Relaxed structures from a DFT study of a free-standing (010) film of 6 cation layers cut from monoclinic (P21/c) ZrO2; at -3% biaxial strain, bare

They can include metastable forms, forms that only their symmetry keeps from distorting, and reference structures, such as a clean host or a free molecule. Many lattices were held, and may come from another functional. Learned potentials proposed many of the starting structures, and made any amorphous part.

A bulk crystal (ZrO2), relaxed in r2SCAN+rVV10 with the lattice of the film's plane held:
{"group": "P2_1/c", "cell": {"a": 4.976, "b": 5.344, "c": 5.133, "beta": 99.13}, "sites": [["O", "4e", 0.087, 0.6323, 0.312], ["O", "4e", 0.4423, 0.2384, 0.4858], ["Zr", "4e", 0.2782, 0.5411, 0.7118]]}

A film (24 O and 12 Zr atoms), relaxed in r2SCAN+rVV10:
36
Lattice="4.9758 0 0 0.8148 5.0675 0 0 0 29.3" pbc="T T F"
O 2.489 0.096 7.017
O 5.381 2.608 7.032
Zr 1.453 1.348 8.115
Zr 4.34 3.879 8.115
O 4.965 0.111 8.924
O 2.893 2.598 8.995
O 2.493 0.042 9.664
O 5.369 2.727 9.778
Zr 3.89 1.281 10.533
Zr 1.858 3.919 10.661
O 0.545 0.67 11.493
O 3.112 2.666 11.794
O 2.952 0.148 12.195
O 0.874 3.374 12.434
Zr 1.638 1.518 13.098
Zr 4.187 3.728 13.545
O 4.825 1.67 14.072
O 2.602 2.72 14.609
O 2.195 0.186 14.692
O 5.232 4.204 15.228
Zr 3.779 1.194 15.755
Zr 2.046 4.052 16.202
O 0.467 0.84 16.866
O 3.36 2.682 17.106
O 2.704 0.133 17.507
O 0.952 3.204 17.807
Zr 1.45 1.386 18.639
Zr 4.297 3.816 18.767
O 4.961 0.194 19.523
O 2.9 2.577 19.636
O 2.486 0.065 20.306
O 5.372 2.645 20.377
Zr 3.932 1.346 21.185
Zr 1.86 3.883 21.185
O 4.974 0.076 22.268
O 2.897 2.631 22.283
